Relaxed structures from a DFT study of an O vacancy near the interface of amorphous HfO2 on amorphous InGaZn4O7

They can include metastable forms and reference structures, such as a clean host or a free molecule. Learned potentials proposed many of the starting structures, and made any amorphous part.

A reaction's end (Ga11Hf40In11O156Zn44), relaxed in HSE06:
262
Lattice="11 0 0 0 11 0 0 0 26.5684" pbc="T T T"
O 4.496 0.642 0.383
O 2.99 6.728 0.587
O 10.855 7.091 0.575
In 1.336 2.7 0.858
O 9.61 9.511 0.931
Zn 10.946 10.928 0.947
O 6.258 9.14 1
O 1.838 10.003 1.019
Zn 7.21 7.276 1.165
Zn 5.824 2.015 1.299
O 1.42 4.681 1.362
O 6.108 5.688 1.403
Zn 2.647 8.403 1.626
In 7.873 10.473 1.627
Zn 3.233 0.221 1.866
O 10.714 1.694 1.928
Zn 4.309 6.033 1.976
O 7.616 1.464 2.214
Zn 10.073 7.941 2.215
O 2.488 1.922 2.423
Ga 9.122 2.402 2.728
O 5.349 3.197 2.713
O 8.776 4.178 2.656
Zn 6.795 4.439 2.746
O 8.298 7.373 2.798
O 4.05 7.819 2.829
Zn 5.419 9.07 2.914
Zn 1.361 5.256 3.167
O 3.37 5.442 3.607
O 0.023 6.595 3.621
O 6.966 10.022 3.581
O 4.016 10.586 3.647
Zn 0.837 1.915 3.679
In 3.61 3.246 3.753
O 10.233 9.237 3.911
In 8.932 5.776 4.12
O 1.568 3.615 4.333
Zn 5.745 0.435 4.365
O 9.841 1.907 4.438
O 2.143 8.427 4.52
O 7.017 4.918 4.648
Zn 8.213 8.824 4.586
Zn 10.125 0 4.72
Ga 3.477 6.995 4.715
Ga 0.358 8.015 4.773
O 1.312 0.396 5.017
Ga 2.783 10.123 4.999
O 4.863 2.11 5.088
Zn 6.261 3.402 5.513
O 5.034 7.478 5.566
O 8.222 7.235 5.687
O 9.987 5.005 5.821
Zn 0.973 4.716 5.873
Zn 9.511 3.106 6.068
Zn 6.457 6.2 6.095
O 8.864 10.387 6.074
O 2.378 6.114 6.235
O 6.014 10.9 6.306
Ga 1.18 1.382 6.621
O 0.059 7.918 6.57
O 7.731 2.439 6.718
Zn 5.354 9.029 6.715
O 3.392 9.729 6.724
Zn 4.636 1.28 6.821
Ga 7.674 0.53 6.92
O 0.424 3.024 6.882
O 5.347 4.576 6.925
In 9.428 6.567 7.325
Zn 10.185 9.578 7.355
O 2.807 1.218 7.456
Zn 3.665 5.263 7.535
Zn 1.853 7.543 7.645
O 0.09 0.319 7.669
O 7.664 5.499 8.012
O 6.332 8.325 8.306
In 6.609 3.636 8.416
Ga 2.689 10.476 8.412
O 5.239 2.024 8.528
O 7.701 0.248 8.727
Zn 0.631 3.88 8.697
O 10.74 5.614 8.713
O 9.406 8.401 8.742
O 1.476 9.107 8.769
O 2.599 4.145 8.924
O 3.435 6.876 8.863
Zn 3.31 2.347 9.237
Ga 0.269 0.908 9.421
Zn 4.638 8.326 9.398
Zn 5.766 0.512 9.599
In 6.758 6.423 9.617
O 4.205 10.229 9.561
O 2.056 0.727 9.846
O 10.722 2.577 9.821
In 7.71 9.325 9.779
O 5.358 4.885 10.073
In 10.958 8.937 10.261
Zn 8.286 1.326 10.435
O 7.388 3.095 10.423
O 10.146 10.866 10.385
In 3.318 5.487 10.481
Ga 10.318 5.909 10.459
O 6.072 7.98 10.817
O 8.468 6.095 10.882
O 4.073 2.062 11.069
O 0.555 7.133 11.052
O 6.928 10.963 11.089
Zn 5.585 3.315 11.36
O 8.955 8.861 11.485
In 3.372 10.95 11.517
Zn 8.471 4.231 11.617
O 10.467 4.534 11.707
Zn 10.81 2.591 11.778
O 1.64 9.79 11.956
O 2.333 4.573 12.126
O 3.739 6.885 12.1
Zn 2.077 7.932 12.16
O 9.126 1.559 12.312
Zn 9.471 10.585 12.256
Zn 2.77 2.634 12.435
Zn 8.35 7.362 12.52
Ga 5.21 7.926 12.519
O 4.754 9.709 12.6
Zn 6.427 10.748 12.946
O 1.046 1.802 13.024
Zn 0.62 5.391 13.072
O 5.182 3.963 13.201
O 6.58 7.029 13.405
O 3.775 0.905 13.489
O 8.227 4.059 13.56
Zn 3.524 5.06 13.659
Zn 1.094 10.829 13.7
O 6.591 1.571 13.822
O 1.429 7.084 13.778
Ga 8.315 2.224 13.873
Zn 6.53 5.077 13.922
O 9.583 6.625 13.861
O 10.246 9.939 13.921
Zn 10.777 8.073 14.329
O 7.209 9.582 14.339
O 2.992 3.159 14.444
O 10.982 4.22 14.649
Zn 4.122 10.228 14.608
Hf 4.853 2.195 14.695
O 4.564 8.186 14.778
O 2.226 9.705 14.915
Hf 1.175 2.642 15.029
O 9.344 1.493 15.216
Hf 9.295 5.196 15.28
Hf 2.63 7.678 15.396
Hf 8.809 10.269 15.433
O 3.14 5.719 15.486
Hf 6.567 7.822 15.519
O 7.282 5.85 15.583
O 0.996 0.816 15.67
O 4.837 0.66 16.058
O 5.139 3.727 16.088
O 8.537 8.285 16.112
O 8.222 3.718 16.246
O 0.69 7.926 16.152
O 7.62 0.408 16.631
O 10.281 9.941 16.745
O 1.905 3.229 16.863
Hf 1.345 10.189 16.873
O 5.45 6.527 17.034
O 9.81 5.94 17.062
O 5.953 9.059 17.055
Hf 8.809 2.043 17.242
Hf 3.43 4.58 17.153
O 2.953 8.692 17.184
Hf 6.638 4.678 17.351
Hf 10.177 7.909 17.489
Hf 5.9 0.028 17.69
O 1.99 0.572 18.146
O 10.337 3.425 18.055
Hf 4.532 7.897 18.169
O 10.197 0.983 18.381
O 7.329 2.835 18.368
O 3.022 6.171 18.379
O 4.95 4.246 18.529
Hf 0.989 2.191 18.564
O 0.492 9.188 18.685
O 7.744 5.804 18.758
O 8.818 8.586 18.918
O 4.738 9.857 18.989
O 7.511 0.236 19.098
Hf 9.658 5.024 19.145
O 2.387 3.731 19.25
O 0.222 6.544 19.164
O 5.145 1.47 19.252
Hf 9.369 10.54 19.599
O 5.612 7.318 19.843
Hf 4.258 3.206 20.11
Hf 1.851 5.614 20.063
Hf 7.694 7.493 20.173
Hf 7.282 1.982 20.357
O 8.742 3.556 20.425
Hf 1.186 8.88 20.473
O 0.777 1.878 20.594
Hf 4.458 10.966 20.603
O 0.01 4.543 20.731
O 2.709 7.49 20.723
O 2.505 10.343 20.827
O 9.032 1.072 20.914
O 9.024 6.283 20.917
O 5.968 3.445 21.133
O 10.891 10.314 21.073
O 3.484 1.671 21.307
O 3.567 4.891 21.281
O 8.426 9.435 21.263
O 6.233 0.513 21.501
Hf 10.147 2.654 21.545
Hf 4.726 7.325 21.698
O 4.907 9.359 21.803
O 0.01 7.879 21.989
Hf 1.78 0.783 22.12
O 6.818 7.793 22.077
O 1.397 5.757 22.353
Hf 10.206 5.788 22.458
Hf 6.845 9.883 22.497
O 7.814 2.506 22.74
O 5.648 5.881 22.862
Hf 10.04 9.88 22.922
O 1.754 2.898 22.981
Hf 6.532 4.057 23.022
O 10.924 1.067 23.063
O 10.313 3.852 23.21
Hf 2.886 4.462 23.153
O 1.419 9.668 23.155
Hf 1.506 7.565 23.393
O 3.541 7.55 23.358
O 8.27 5.484 23.466
O 8.343 10.893 23.517
O 4.613 3.447 23.711
O 8.919 8.278 23.768
O 2.729 0.653 24.125
Hf 7.155 7.124 24.105
O 6.273 9.022 24.347
O 10.863 6.601 24.421
O 5.683 0.827 24.483
Hf 7.78 1.493 24.602
Hf 0.451 2.437 24.602
O 2.557 5.697 24.755
Zn 9.135 4.164 24.937
O 10.707 9.794 24.932
O 7.184 3.637 25.014
Hf 4.121 2.049 25.143
O 9.514 2.126 25.217
Hf 1.825 10.203 25.247
O 1.702 8.079 25.34
O 5.598 6.484 25.396
Hf 3.82 7.349 25.38
O 2.321 2.973 25.556
Hf 9.871 8.111 25.655
O 3.82 9.351 25.68
O 10.987 4.164 25.768
Hf 5.676 10.264 25.873
O 8.109 7.223 25.985
O 0.87 0.922 26.069
Zn 6 4.733 26.247
O 7.416 0.292 26.28
Hf 1.107 5.804 26.284
O 5.011 3.148 26.498
